Relaxed point defects in Sr4Al6WO16 (I-43m)

Each is one defect in a periodic cell, named by the atoms that it adds and removes. Nearby atoms may have rearranged, and its site needn't be the most stable one. Unless it was free, the lattice is the bulk crystal's, which may come from another functional.

Si in place of one Al atom (Al11O32SiSr8W2, charge -1), loosely relaxed in r2SCAN:
54
Lattice="0 0 -9.5329 0 9.5329 0 9.5329 0 0" pbc="T T T"
W 9.475 0.053 -9.526
Al 4.758 2.41 -9.505
O 3.284 3.42 -9.497
O 6.258 6.262 -9.476
O 0.913 8.396 -8.621
O 8.443 0.971 -8.391
O 1.461 4.779 -8.192
O 4.692 8.103 -8.125
O 8.038 4.714 -8.044
O 4.753 1.622 -7.947
Al 4.754 0.04 -7.166
Al 0.006 4.785 -7.18
Sr 7.094 7.096 -7.069
Sr 2.431 7.151 -7.099
Sr 7.081 2.497 -6.961
Sr 2.672 2.786 -6.788
O 3.27 0.038 -6.269
O 0.012 6.295 -6.32
O 6.25 9.502 -6.261
O 0.118 3.346 -6.216
O 3.408 5.079 -6.106
O 6.058 5.694 -5.542
Al 2.398 0.002 -4.77
O 8.111 1.464 -4.804
W 4.694 4.705 -4.785
Al 0.036 7.132 -4.784
O 1.553 8.002 -4.796
Al 7.164 9.529 -4.767
O 1.573 1.546 -4.741
Al 0.047 2.397 -4.748
O 8.082 8.04 -4.731
O 5.773 3.369 -4.112
O 3.355 4.534 -3.461
O 6.257 0.011 -3.267
O 0.118 6.201 -3.304
O 3.278 9.485 -3.276
O 0.006 3.236 -3.214
Sr 2.672 6.773 -2.749
Sr 2.48 2.419 -2.461
Sr 7.084 2.402 -2.464
Sr 7.126 7.107 -2.498
Al 0 4.747 -2.36
Al 4.754 9.493 -2.369
O 4.758 7.918 -1.576
O 8.01 4.823 -1.527
O 4.693 1.419 -1.398
O 1.444 4.752 -1.332
O 8.431 8.714 -1.148
O 1.005 1.189 -0.858
O 6.254 3.275 -0.063
Si 2.367 4.768 -0.002
Al 7.147 4.765 -0.009
O 3.27 6.128 -0.043
Al 4.755 7.121 -0.024

Si in place of one Al atom (Al11O32SiSr8W2, charge +1), loosely relaxed in r2SCAN:
54
Lattice="0 0 -9.5329 0 9.5329 0 9.5329 0 0" pbc="T T T"
O 3.3 3.422 -9.515
O 6.304 6.301 -9.495
Al 4.772 7.119 -9.528
W 0.096 9.532 -9.511
O 1.115 8.111 -9.148
O 1.466 4.782 -8.197
O 8.57 0.36 -8.125
O 4.737 1.52 -8.041
O 7.995 4.727 -8.004
O 4.685 7.996 -8.022
Sr 7.214 2.253 -7.153
Al 9.527 4.758 -7.187
Sr 2.353 7.162 -7.176
Al 4.728 9.529 -7.162
Sr 2.406 2.4 -7.144
Sr 7.084 7.151 -7.025
O 3.201 0.027 -6.313
O 0.08 3.251 -6.31
O 0.029 6.253 -6.29
O 3.627 4.42 -6.192
O 6.214 9.51 -6.245
O 5.683 6.181 -5.16
O 8.075 1.484 -4.791
Al 0.033 2.392 -4.777
W 4.673 4.766 -4.78
Al 0.034 7.134 -4.769
O 1.566 7.978 -4.795
Al 2.381 9.529 -4.768
Al 7.148 9.53 -4.764
O 1.558 1.54 -4.735
O 8.078 8.045 -4.743
O 5.716 3.362 -4.437
O 3.645 5.106 -3.365
O 6.224 0.025 -3.275
O 0.021 3.27 -3.252
O 0.084 6.276 -3.234
O 3.205 9.498 -3.223
Sr 7.066 2.4 -2.527
Al 4.731 0.003 -2.369
Al 9.519 4.768 -2.36
Sr 2.431 7.104 -2.41
Sr 7.226 7.287 -2.37
Sr 2.334 2.35 -2.341
O 4.677 1.539 -1.515
O 7.988 4.807 -1.541
O 4.74 8.012 -1.493
O 1.459 4.74 -1.354
O 8.623 9.159 -1.408
O 1.134 1.409 -0.318
Al 4.772 2.413 -0.007
O 6.303 3.232 -0.044
Si 2.381 4.766 -0.012
Al 7.147 4.766 -0.004
O 3.298 6.114 -0.022

Si in place of one Al atom (Al11O32SiSr8W2, atomic moments summing to 0.7 μB), loosely relaxed in r2SCAN:
54
Lattice="0 0 -9.5329 0 9.5329 0 9.5329 0 0" pbc="T T T"
W 0.039 0.003 -9.53
Al 4.759 2.411 -9.531
O 3.28 3.417 -9.489
O 6.265 6.271 -9.462
O 1.024 8.253 -8.777
O 8.542 0.782 -8.297
O 1.443 4.779 -8.198
O 4.68 8.046 -8.067
O 4.75 1.579 -7.994
O 7.99 4.707 -8.004
Al 4.742 0.021 -7.166
Al 9.519 4.767 -7.18
Sr 2.419 7.109 -7.105
Sr 7.142 2.367 -7.041
Sr 7.048 7.09 -6.995
Sr 2.558 2.62 -6.938
O 3.245 0.068 -6.284
O 0.113 3.297 -6.257
O 9.532 6.262 -6.296
O 6.24 9.5 -6.262
O 3.471 4.894 -6.168
O 5.837 6.14 -5.107
O 8.101 1.468 -4.793
Al 0.041 2.393 -4.756
W 4.676 4.76 -4.773
Al 0.043 7.133 -4.778
O 1.576 7.978 -4.808
Al 2.393 9.53 -4.77
Al 7.161 9.529 -4.77
O 1.572 1.546 -4.729
O 8.104 8.059 -4.741
O 5.837 3.376 -4.459
O 3.489 4.63 -3.361
O 6.236 0.025 -3.281
O 0.116 6.231 -3.275
O 3.247 9.459 -3.258
O 9.532 3.258 -3.234
Sr 2.568 6.901 -2.609
Sr 7.035 2.436 -2.548
Sr 7.158 7.179 -2.479
Sr 2.422 2.416 -2.431
Al 9.518 4.758 -2.356
Al 4.741 9.508 -2.372
O 4.683 1.485 -1.474
O 7.987 4.825 -1.536
O 4.751 7.951 -1.544
O 1.443 4.745 -1.341
O 8.545 8.814 -1.27
O 1.108 1.238 -0.714
O 6.266 3.259 -0.077
Si 2.362 4.765 -0.003
Al 7.139 4.764 -0.003
O 3.273 6.119 -0.047
Al 4.757 7.118 -0.007

Si in place of one Al atom (Al11O32SiSr8W2, charge -1), loosely relaxed in HSE06:
54
Lattice="0 0 -9.5329 0 9.5329 0 9.5329 0 0" pbc="T T T"
W 9.484 0.061 -9.518
Al 4.756 2.406 -9.503
O 3.285 3.426 -9.495
O 6.255 6.262 -9.477
O 0.915 8.406 -8.617
O 8.448 0.974 -8.397
O 1.456 4.78 -8.196
O 4.688 8.099 -8.121
O 8.041 4.71 -8.049
O 4.751 1.627 -7.94
Al 4.751 0.04 -7.168
Al 0.002 4.783 -7.177
Sr 2.435 7.137 -7.088
Sr 7.084 7.082 -7.059
Sr 7.088 2.489 -6.968
Sr 2.674 2.802 -6.779
O 3.272 0.033 -6.265
O 0.01 6.292 -6.318
O 6.245 9.499 -6.26
O 0.118 3.34 -6.218
O 3.405 5.079 -6.092
O 6.054 5.665 -5.559
Al 2.396 0.003 -4.769
O 8.112 1.461 -4.805
W 4.696 4.694 -4.796
Al 0.031 7.134 -4.784
O 1.548 8.004 -4.799
Al 7.161 9.529 -4.767
O 1.579 1.552 -4.737
Al 0.047 2.395 -4.748
O 8.072 8.036 -4.728
O 5.778 3.362 -4.135
O 3.39 4.529 -3.451
O 6.25 0.009 -3.269
O 0.118 6.211 -3.298
O 3.277 9.486 -3.276
O 0.005 3.242 -3.217
Sr 2.679 6.753 -2.769
Sr 2.481 2.432 -2.464
Sr 7.074 2.41 -2.477
Sr 7.142 7.127 -2.476
Al 9.531 4.752 -2.361
Al 4.75 9.492 -2.366
O 4.756 7.911 -1.584
O 8.01 4.828 -1.527
O 4.687 1.423 -1.401
O 1.442 4.754 -1.329
O 8.435 8.736 -1.14
O 1.01 1.187 -0.856
O 6.244 3.28 -0.067
Si 2.366 4.77 -0.001
Al 7.145 4.765 -0.011
O 3.273 6.123 -0.047
Al 4.756 7.125 -0.026

Si in place of one Al atom (Al11O32SiSr8W2, atomic moments summing to 0.8 μB), relaxed in HSE06:
54
Lattice="0 0 -9.5329 0 9.5329 0 9.5329 0 0" pbc="T T T"
W 0.033 0.004 -9.531
Al 4.76 2.408 -9.531
O 3.28 3.419 -9.489
O 6.264 6.27 -9.457
O 1.018 8.258 -8.79
O 8.531 0.759 -8.3
O 1.439 4.778 -8.201
O 4.677 8.043 -8.063
O 4.751 1.584 -7.99
O 7.984 4.702 -8.001
Al 4.743 0.021 -7.167
Al 9.514 4.766 -7.179
Sr 7.152 2.351 -7.052
Sr 2.416 7.107 -7.108
Sr 7.036 7.078 -6.974
Sr 2.564 2.629 -6.934
O 3.247 0.066 -6.284
O 0.116 3.293 -6.261
O 9.532 6.26 -6.294
O 6.241 9.497 -6.262
O 3.492 4.877 -6.174
O 5.819 6.14 -5.092
O 8.105 1.467 -4.797
Al 0.046 2.391 -4.758
W 4.673 4.76 -4.774
Al 0.046 7.135 -4.777
O 1.582 7.975 -4.809
Al 2.395 9.53 -4.77
Al 7.163 9.529 -4.769
O 1.582 1.552 -4.729
O 8.104 8.058 -4.737
O 5.826 3.38 -4.47
O 3.51 4.642 -3.357
O 6.237 0.029 -3.28
O 0.12 6.236 -3.271
O 3.247 9.46 -3.256
O 0.001 3.262 -3.237
Sr 7.029 2.447 -2.567
Sr 2.575 6.891 -2.614
Sr 7.168 7.194 -2.468
Sr 2.42 2.419 -2.428
Al 9.515 4.761 -2.357
Al 4.742 9.506 -2.372
O 4.68 1.487 -1.477
O 7.986 4.83 -1.536
O 4.752 7.945 -1.548
O 1.442 4.747 -1.338
O 8.538 8.828 -1.264
O 1.096 1.24 -0.706
O 6.261 3.263 -0.082
Si 2.362 4.765 -0.002
Al 7.138 4.765 -0.003
O 3.275 6.115 -0.048
Al 4.76 7.121 -0.007

Si in place of one Al atom (Al11O32SiSr8W2, charge +1), loosely relaxed in HSE06:
54
Lattice="0 0 -9.5329 0 9.5329 0 9.5329 0 0" pbc="T T T"
O 3.302 3.423 -9.514
O 6.308 6.302 -9.492
Al 4.776 7.119 -9.532
W 0.087 9.528 -9.514
O 1.112 8.118 -9.155
O 1.459 4.785 -8.192
O 8.558 0.348 -8.132
O 4.74 1.523 -8.041
O 7.986 4.722 -7.998
O 4.683 7.994 -8.025
Sr 7.22 2.241 -7.158
Al 9.517 4.759 -7.181
Sr 2.344 7.17 -7.188
Al 4.728 9.529 -7.165
Sr 2.419 2.421 -7.13
Sr 7.074 7.144 -7.014
O 3.199 0.032 -6.318
O 0.081 3.252 -6.305
O 0.022 6.258 -6.289
O 6.215 9.507 -6.25
O 3.625 4.425 -6.183
O 5.691 6.179 -5.152
O 8.076 1.484 -4.794
Al 0.035 2.393 -4.77
W 4.678 4.766 -4.786
Al 0.034 7.135 -4.764
O 1.565 7.981 -4.802
Al 2.382 9.53 -4.77
Al 7.148 9.531 -4.767
O 1.563 1.545 -4.731
O 8.075 8.043 -4.742
O 5.723 3.365 -4.452
O 3.651 5.097 -3.367
O 6.226 0.026 -3.277
O 0.022 3.268 -3.242
O 0.086 6.276 -3.229
O 3.201 9.495 -3.222
Sr 7.06 2.407 -2.542
Al 4.73 0.001 -2.374
Al 9.522 4.769 -2.355
Sr 2.437 7.094 -2.433
Sr 7.238 7.3 -2.362
Sr 2.325 2.336 -2.328
O 4.677 1.538 -1.518
O 7.99 4.811 -1.538
O 4.742 8.007 -1.5
O 8.617 9.168 -1.406
O 1.466 4.741 -1.347
O 1.133 1.403 -0.309
Al 4.776 2.412 -0.009
O 6.306 3.231 -0.049
Si 2.381 4.765 0
Al 7.148 4.765 -0.003
O 3.299 6.109 -0.027

One interstitial H atom (Al12HO32Sr8W2, net moment 1 μB), relaxed in r2SCAN with the lattice free:
55
Lattice="-9.4995 0.0166 0.0056 0.0165 -9.5828 0.0115 -0.0055 -0.0113 9.3996" pbc="T T T"
O -6.274 -6.326 0.048
O -3.27 -6.264 0.026
Al -4.707 -2.402 0.039
Al -7.092 -4.78 0.073
O -3.206 -3.267 0.108
O -1.501 -8.923 0.782
O -8.226 -0.075 1.112
O -4.735 -8.15 1.451
O -1.443 -4.844 1.486
O -7.846 -4.656 1.647
O -4.798 -1.586 1.581
Sr -7.253 -2.12 2.202
Sr -7.154 -7.492 2.261
Sr -2.397 -7.212 2.399
Al -9.441 -4.795 2.376
Al -4.694 -0.034 2.376
Sr -2.518 -2.537 2.623
H -6.534 -5.012 2.823
O -9.411 -6.386 3.111
O -0.059 -3.274 3.202
O -3.198 -0.069 3.242
O -6.148 -9.567 3.311
O -5.934 -5.566 3.372
O -3.581 -6.186 4.627
O -7.907 -1.559 4.64
O -7.925 -8.082 4.74
O -1.394 -8.108 4.694
Al -9.419 -7.185 4.666
W -4.731 -4.803 4.718
Al -9.438 -2.388 4.713
Al -2.307 -0.003 4.73
O -3.654 -3.368 4.818
O -1.395 -1.474 4.762
Al -7.083 -0.02 4.773
O -9.476 -6.184 6.074
O -5.901 -4.645 6.068
O -3.178 -9.539 6.244
O -9.403 -3.269 6.198
O -6.28 -0.09 6.303
Sr -2.425 -7.076 6.842
Sr -7.15 -7.047 7.048
Sr -7.046 -2.563 7.006
Sr -2.318 -2.371 7.036
Al -4.709 -9.567 7.101
Al -0.029 -4.782 7.059
O -4.753 -7.982 7.842
O -1.607 -4.786 7.82
O -4.652 -1.493 7.967
O -8.124 -4.819 8.079
O -9.097 -8.204 8.162
O -0.397 -1.419 8.481
W -0.056 -9.47 9.328
O -6.238 -3.27 9.35
Al -4.743 -7.19 9.399
Al -2.367 -4.797 9.405

One O vacancy (Al12O31Sr8W2), loosely relaxed in r2SCAN:
53
Lattice="0 0 -9.5329 0 9.5329 0 9.5329 0 0" pbc="T T T"
Al 4.774 2.38 -9.479
O 3.25 3.243 -9.455
Al 2.393 4.777 -9.514
W 0.049 0.049 -9.414
O 6.206 6.211 -9.449
O 8.761 1.484 -8.768
O 8.175 4.771 -8.157
O 1.281 9.078 -8.232
O 4.715 8.047 -8.043
O 4.835 1.572 -7.93
O 1.628 4.841 -7.938
Sr 7.205 2.515 -7.159
Al 0.066 4.812 -7.156
Sr 7.114 7.032 -7.2
Al 4.823 0.011 -7.13
Sr 2.464 2.426 -7.051
Sr 2.408 7.226 -7.038
O 9.478 6.325 -6.278
O 6.354 9.433 -6.304
O 3.375 0.067 -6.168
O 0.065 3.333 -6.231
O 5.979 4.793 -6.14
W 4.714 4.729 -4.88
Al 7.173 0.004 -4.765
O 8.039 1.528 -4.831
Al 0.015 2.411 -4.75
O 3.486 6.024 -4.76
O 1.426 8.151 -4.798
Al 2.402 0.053 -4.732
O 1.57 1.594 -4.719
Al 9.516 7.18 -4.75
O 7.983 7.994 -4.624
O 4.873 3.522 -3.574
O 6.307 0.12 -3.237
O 9.45 3.259 -3.235
O 0.122 6.291 -3.242
O 3.294 9.475 -3.24
Sr 2.508 7.073 -2.586
Sr 6.961 2.523 -2.487
Al 9.527 4.771 -2.378
Al 4.797 9.515 -2.364
Sr 2.369 2.289 -2.29
Sr 7.302 7.294 -2.182
O 7.961 4.866 -1.591
O 4.876 7.964 -1.562
O 1.482 4.672 -1.471
O 0.845 0.477 -1.418
O 4.715 1.412 -1.385
O 6.27 3.269 -0.063
O 3.223 6.305 -0.124
O 8.398 8.252 -0.134
Al 7.161 4.766 -0.037
Al 4.742 7.146 -0.014

One O vacancy (Al12O31Sr8W2, charge -2, atomic moments summing to 1.1 μB), loosely relaxed in r2SCAN:
53
Lattice="0 0 -9.5329 0 9.5329 0 9.5329 0 0" pbc="T T T"
Al 4.787 2.405 -9.463
Al 2.407 4.786 -9.463
Al 7.155 4.775 -9.514
O 6.287 6.289 -9.464
Al 4.773 7.155 -9.513
O 3.276 3.274 -9.388
W 9.503 0 -9.339
O 8.506 1.053 -8.31
O 1.024 8.541 -8.304
O 8.122 4.742 -8.062
O 4.733 8.104 -8.047
O 4.838 1.583 -7.914
O 1.596 4.835 -7.908
Al 4.798 0.035 -7.102
Al 0.042 4.797 -7.107
Sr 6.961 6.955 -7.017
Sr 7.072 2.571 -6.931
Sr 2.658 2.652 -6.855
Sr 2.532 7.1 -6.948
O 5.298 5.173 -6.754
O 3.323 0.083 -6.179
O 0.083 3.329 -6.174
O 9.443 6.28 -6.212
O 6.28 9.437 -6.207
W 4.803 4.789 -4.996
O 8.179 1.382 -4.783
O 3.455 6.069 -4.802
O 1.382 8.177 -4.787
Al 2.387 0.05 -4.711
O 1.626 1.623 -4.661
Al 0.052 2.386 -4.712
O 5.992 3.368 -4.745
Al 9.507 7.17 -4.719
Al 7.171 9.508 -4.717
O 7.942 7.941 -4.614
O 6.258 0.13 -3.233
O 9.45 3.266 -3.215
O 0.138 6.252 -3.24
O 3.267 9.45 -3.215
Sr 2.667 6.856 -2.668
Sr 6.875 2.641 -2.642
Al 4.768 0 -2.338
Sr 2.395 2.399 -2.275
Al 9.531 4.767 -2.337
Sr 7.136 7.14 -2.312
O 7.987 4.848 -1.527
O 4.847 7.992 -1.522
O 4.692 1.473 -1.407
O 1.467 4.693 -1.401
O 0.969 1.005 -0.891
O 8.438 8.468 -0.763
O 6.279 3.279 -0.058
O 3.278 6.28 -0.059

One O vacancy (Al12O31Sr8W2, charge -4), loosely relaxed in r2SCAN:
53
Lattice="0 0 -9.5329 0 9.5329 0 9.5329 0 0" pbc="T T T"
Al 7.154 4.804 -9.518
Al 4.769 7.158 -9.517
Al 4.774 2.413 -9.444
Al 2.401 4.761 -9.42
O 6.301 6.33 -9.41
W 9.464 0.021 -9.338
O 3.255 3.249 -9.29
O 8.43 1.056 -8.328
O 0.969 8.549 -8.289
O 8.224 4.733 -8.154
O 4.677 8.119 -8.059
O 4.897 1.557 -7.922
O 1.641 4.882 -7.836
Al 4.791 0.034 -7.082
Al 0.058 4.807 -7.099
Sr 2.567 7.121 -6.955
Sr 6.982 2.693 -6.916
Sr 6.874 6.884 -6.898
O 5.674 4.871 -6.742
Sr 2.792 2.779 -6.606
O 3.298 0.151 -6.187
O 0.081 3.349 -6.156
O 9.379 6.281 -6.194
O 6.246 9.328 -6.171
O 4.17 6.51 -5.065
W 4.839 4.748 -4.989
O 5.423 2.954 -4.913
O 8.06 1.479 -4.834
O 1.487 8.063 -4.82
Al 2.385 0.017 -4.709
Al 7.146 0.012 -4.702
Al 9.524 2.394 -4.703
Al 0.005 7.16 -4.698
O 1.503 1.524 -4.641
O 8.036 8.036 -4.557
O 6.247 0.11 -3.215
O 9.398 3.265 -3.204
O 0.18 6.221 -3.243
O 3.274 9.517 -3.227
Sr 2.891 6.577 -2.85
Sr 6.604 2.861 -2.745
Sr 7.081 7.116 -2.368
Al 4.754 0.012 -2.33
Sr 2.402 2.438 -2.333
Al 9.521 4.756 -2.316
O 7.965 4.895 -1.537
O 4.833 7.998 -1.517
O 4.674 1.482 -1.389
O 1.409 4.644 -1.316
O 0.951 1.04 -0.857
O 8.432 8.494 -0.809
O 6.242 3.329 -0.07
O 3.301 6.238 -0.038

One O vacancy (Al12O31Sr8W2, charge -3, atomic moments summing to 0.5 μB), loosely relaxed in r2SCAN:
53
Lattice="0 0 -9.5329 0 9.5329 0 9.5329 0 0" pbc="T T T"
Al 4.794 2.409 -9.461
Al 2.415 4.775 -9.455
Al 7.172 4.794 -9.523
Al 4.777 7.158 -9.507
O 6.3 6.309 -9.407
W 9.455 0.093 -9.326
O 3.286 3.272 -9.334
O 8.41 1.116 -8.321
O 0.945 8.615 -8.272
O 8.201 4.728 -8.127
O 4.68 8.089 -8.032
O 4.88 1.552 -7.938
O 1.623 4.88 -7.894
Al 4.794 0.026 -7.088
Al 0.066 4.795 -7.111
Sr 6.957 6.92 -6.95
Sr 2.498 7.148 -6.968
Sr 6.974 2.678 -6.883
Sr 2.698 2.69 -6.752
O 5.743 4.929 -6.6
O 3.302 0.144 -6.19
O 0.123 3.333 -6.171
O 9.425 6.27 -6.197
O 6.253 9.348 -6.178
W 4.77 4.691 -4.985
O 3.865 6.333 -4.999
O 8.113 1.443 -4.831
O 5.491 2.96 -4.782
O 1.432 8.133 -4.824
Al 2.396 0.032 -4.706
Al 0.024 2.389 -4.71
Al 0 7.167 -4.706
Al 7.161 9.53 -4.71
O 1.559 1.562 -4.612
O 7.998 7.988 -4.579
O 6.278 0.119 -3.21
O 9.396 3.286 -3.228
O 0.207 6.244 -3.242
O 3.291 9.437 -3.224
Sr 2.837 6.716 -2.782
Sr 6.727 2.78 -2.712
Al 4.779 0.013 -2.335
Sr 2.417 2.429 -2.316
Al 0.007 4.771 -2.331
Sr 7.128 7.16 -2.319
O 7.998 4.909 -1.53
O 4.867 8.019 -1.493
O 4.676 1.5 -1.422
O 1.459 4.641 -1.376
O 0.95 1.119 -0.834
O 8.435 8.559 -0.801
O 6.264 3.318 -0.083
O 3.295 6.263 -0.086

One O vacancy (Al12O31Sr8W2, charge -1, atomic moments summing to 0.9 μB), loosely relaxed in r2SCAN:
53
Lattice="0 0 -9.5329 0 9.5329 0 9.5329 0 0" pbc="T T T"
Al 4.807 2.383 -9.452
W 0.019 0.122 -9.446
O 3.315 3.285 -9.427
O 6.254 6.26 -9.399
O 8.622 1.361 -8.579
O 0.976 8.726 -8.272
O 8.168 4.754 -8.121
O 4.674 8.075 -8.063
O 1.609 4.858 -7.979
O 4.879 1.594 -7.893
Al 4.798 0.018 -7.125
Sr 7.145 2.608 -7.065
Al 0.074 4.814 -7.149
Sr 6.98 6.873 -6.956
Sr 2.413 7.196 -7.039
Sr 2.578 2.587 -6.937
O 9.47 6.304 -6.252
O 3.304 0.121 -6.226
O 0.116 3.347 -6.212
O 6.275 9.35 -6.236
O 6.085 4.773 -5.985
O 3.476 6.063 -4.969
O 8.048 1.506 -4.86
W 4.663 4.68 -4.758
O 1.425 8.169 -4.789
Al 7.169 9.526 -4.76
Al 2.399 0.07 -4.742
O 1.571 1.607 -4.677
Al 0.014 2.409 -4.744
Al 0 7.18 -4.746
O 7.99 7.983 -4.628
O 4.783 3.334 -3.539
O 0.16 6.265 -3.266
O 3.328 9.465 -3.273
O 6.305 0.133 -3.242
O 9.38 3.269 -3.247
Sr 2.631 6.973 -2.716
Sr 6.931 2.539 -2.504
Sr 2.545 2.384 -2.361
Al 0.015 4.764 -2.38
Al 4.809 9.511 -2.356
Sr 7.221 7.205 -2.315
O 8.005 4.892 -1.554
O 4.885 7.948 -1.581
O 1.532 4.657 -1.513
O 4.739 1.373 -1.329
O 1.099 0.904 -1.09
O 8.439 8.555 -0.779
O 3.269 6.285 -0.157
O 6.28 3.304 -0.079
Al 2.414 4.78 -0.002
Al 7.181 4.793 -0.017
Al 4.765 7.158 -0.017

One O vacancy (Al12O31Sr8W2, charge +1, atomic moments summing to 0.7 μB), loosely relaxed in r2SCAN:
53
Lattice="0 0 -9.5329 0 9.5329 0 9.5329 0 0" pbc="T T T"
W 0.045 0.045 -9.485
Al 4.797 2.412 -9.478
O 6.314 3.266 -9.491
Al 2.411 4.798 -9.48
O 3.264 6.316 -9.489
O 6.283 6.284 -9.505
Al 4.781 7.176 -9.531
O 8.607 1.118 -8.453
O 1.071 8.592 -8.422
O 8.123 4.819 -8.07
O 4.817 8.11 -8.054
O 4.713 1.626 -7.909
O 1.628 4.715 -7.907
Sr 2.18 2.18 -7.355
Sr 7.162 7.155 -7.177
Al 4.796 0.055 -7.122
Sr 7.188 2.451 -7.095
Al 0.056 4.797 -7.124
Sr 2.436 7.193 -7.086
O 6.314 0.046 -6.27
O 0.044 6.312 -6.266
O 9.511 3.291 -6.245
O 5.534 5.418 -6.154
O 3.289 9.515 -6.245
W 4.548 4.535 -5.001
Al 7.174 0.002 -4.753
O 1.624 1.627 -4.819
Al 9.532 7.177 -4.751
O 7.969 7.972 -4.761
Al 2.411 0.058 -4.738
O 8.109 1.479 -4.718
Al 0.053 2.412 -4.738
O 1.467 8.123 -4.718
O 3.42 5.541 -4.102
O 5.431 3.385 -4.005
O 3.269 0.044 -3.222
O 6.285 0.029 -3.248
O 0.047 3.264 -3.22
O 0.034 6.288 -3.247
Al 4.783 -0.001 -2.357
Sr 7.156 2.355 -2.371
Al 0.001 4.782 -2.36
Sr 2.362 7.162 -2.379
Sr 7.183 7.184 -2.352
Sr 2.447 2.438 -2.343
O 7.969 4.774 -1.568
O 4.775 7.97 -1.562
O 4.819 1.469 -1.413
O 1.475 4.816 -1.421
O 8.554 8.561 -0.985
O 1.111 1.08 -0.93
O 3.292 3.292 -0.022
Al 7.176 4.782 -0.004

One O vacancy (Al12O31Sr8W2, charge +2), loosely relaxed in r2SCAN:
53
Lattice="0 0 -9.5329 0 9.5329 0 9.5329 0 0" pbc="T T T"
Al 4.951 2.48 -9.496
O 3.463 3.407 -9.524
Al 7.289 4.887 -9.511
O 6.445 6.431 -9.456
W 9.526 9.438 -9.468
O 1.297 1.152 -9.422
O 0.579 7.873 -8.88
O 8.189 0.341 -8.374
O 4.926 1.6 -8.01
O 8.14 4.815 -7.982
O 1.642 4.869 -8.046
O 4.806 8.131 -8.029
Sr 2.406 2.357 -7.549
Sr 7.426 7.458 -7.272
Sr 7.268 2.363 -7.201
Sr 2.401 7.24 -7.23
Al 4.846 0.101 -7.136
Al 0.138 4.873 -7.147
O 3.284 0.201 -6.308
O 0.25 3.331 -6.295
O 6.298 0.079 -6.183
O 4.173 3.659 -6.187
O 0.136 6.371 -6.237
O 8.315 1.489 -4.87
Al 0.142 2.561 -4.753
O 1.449 8.388 -4.786
Al 7.271 0.075 -4.744
Al 2.551 0.187 -4.743
W 3.334 3.646 -4.669
Al 0.085 7.282 -4.742
O 8.025 8.024 -4.737
O 2.046 2.115 -4.632
O 2.726 5.275 -4.42
O 4.518 3.341 -3.414
O 6.373 0.236 -3.259
O 3.332 0.076 -3.204
O 9.523 3.332 -3.223
O 0.183 6.401 -3.226
Sr 7.06 2.561 -2.46
Sr 2.569 7.069 -2.518
Al 4.888 0.054 -2.364
Al 0.105 4.865 -2.37
Sr 7.414 7.374 -2.281
Sr 2.366 2.177 -1.838
O 4.96 8.01 -1.611
O 8.93 9.276 -1.593
O 1.625 4.729 -1.513
O 8.108 4.952 -1.529
O 4.815 1.46 -1.355
O 6.463 3.333 -0.066
O 3.366 6.401 -0.091
Al 2.521 4.889 -0.02
Al 4.894 7.253 -0.017

One O vacancy (Al12O31Sr8W2, charge +1, atomic moments summing to 0.8 μB), relaxed in HSE06:
53
Lattice="0 0 -9.5329 0 9.5329 0 9.5329 0 0" pbc="T T T"
W 0.05 0.052 -9.483
Al 4.795 2.41 -9.478
O 6.312 3.267 -9.495
Al 2.412 4.797 -9.481
O 3.263 6.316 -9.495
O 6.29 6.289 -9.504
Al 4.783 7.176 -9.532
O 8.611 1.11 -8.457
O 1.068 8.598 -8.43
O 8.121 4.815 -8.066
O 4.815 8.103 -8.049
O 4.716 1.626 -7.906
O 1.63 4.717 -7.907
Sr 2.188 2.189 -7.347
Sr 7.151 7.139 -7.165
Al 4.796 0.053 -7.124
Sr 7.197 2.442 -7.104
Al 0.058 4.795 -7.125
Sr 2.43 7.197 -7.094
O 6.315 0.041 -6.272
O 9.517 3.284 -6.25
O 0.039 6.311 -6.266
O 3.283 9.519 -6.251
O 5.548 5.402 -6.145
W 4.558 4.553 -4.98
Al 7.176 0.003 -4.752
O 1.627 1.63 -4.818
Al 9.531 7.178 -4.751
O 7.963 7.967 -4.76
Al 2.409 0.058 -4.741
O 8.106 1.484 -4.72
Al 0.053 2.412 -4.738
O 1.47 8.119 -4.722
O 3.41 5.55 -4.113
O 5.417 3.391 -3.999
O 3.267 0.04 -3.224
O 6.287 0.03 -3.246
O 0.042 3.264 -3.218
O 0.031 6.291 -3.244
Al 4.783 0 -2.357
Sr 7.14 2.369 -2.385
Al 0.003 4.783 -2.359
Sr 2.369 7.153 -2.392
Sr 2.44 2.429 -2.335
Sr 7.187 7.192 -2.344
O 7.967 4.776 -1.572
O 4.774 7.966 -1.566
O 4.814 1.473 -1.418
O 1.484 4.814 -1.429
O 8.553 8.575 -0.976
O 1.118 1.07 -0.92
O 3.286 3.286 -0.017
Al 7.178 4.784 -0.004

One O vacancy (Al12O31Sr8W2), loosely relaxed in HSE06:
53
Lattice="0 0 -9.5329 0 9.5329 0 9.5329 0 0" pbc="T T T"
Al 4.772 2.38 -9.48
O 3.244 3.239 -9.46
Al 2.393 4.778 -9.519
W 0.051 0.055 -9.409
O 6.211 6.214 -9.449
O 8.743 1.476 -8.777
O 8.17 4.768 -8.151
O 1.285 9.095 -8.233
O 4.727 8.038 -8.031
O 4.83 1.572 -7.93
O 1.622 4.838 -7.946
Sr 7.198 2.517 -7.165
Al 0.064 4.809 -7.154
Sr 7.116 7.019 -7.183
Al 4.824 0.011 -7.128
Sr 2.471 2.434 -7.042
Sr 2.413 7.229 -7.037
O 9.486 6.324 -6.275
O 6.358 9.438 -6.305
O 3.375 0.073 -6.168
O 0.064 3.325 -6.237
O 5.984 4.809 -6.118
W 4.712 4.709 -4.885
Al 7.169 0.004 -4.761
O 8.025 1.534 -4.835
Al 0.008 2.409 -4.75
O 3.503 6.005 -4.756
O 1.426 8.151 -4.796
Al 2.4 0.055 -4.733
O 1.568 1.598 -4.724
Al 9.513 7.181 -4.746
O 7.979 7.994 -4.623
O 4.851 3.503 -3.592
O 6.31 0.122 -3.229
O 9.443 3.26 -3.237
O 0.123 6.296 -3.237
O 3.293 9.473 -3.241
Sr 2.514 7.069 -2.595
Sr 6.95 2.53 -2.497
Al 9.531 4.771 -2.379
Al 4.796 9.513 -2.362
Sr 2.369 2.284 -2.3
Sr 7.306 7.298 -2.178
O 7.962 4.868 -1.594
O 4.879 7.959 -1.563
O 1.497 4.674 -1.487
O 0.843 0.486 -1.406
O 4.713 1.411 -1.385
O 6.266 3.273 -0.069
O 3.226 6.306 -0.12
O 8.413 8.259 -0.134
Al 7.165 4.766 -0.038
Al 4.745 7.147 -0.012
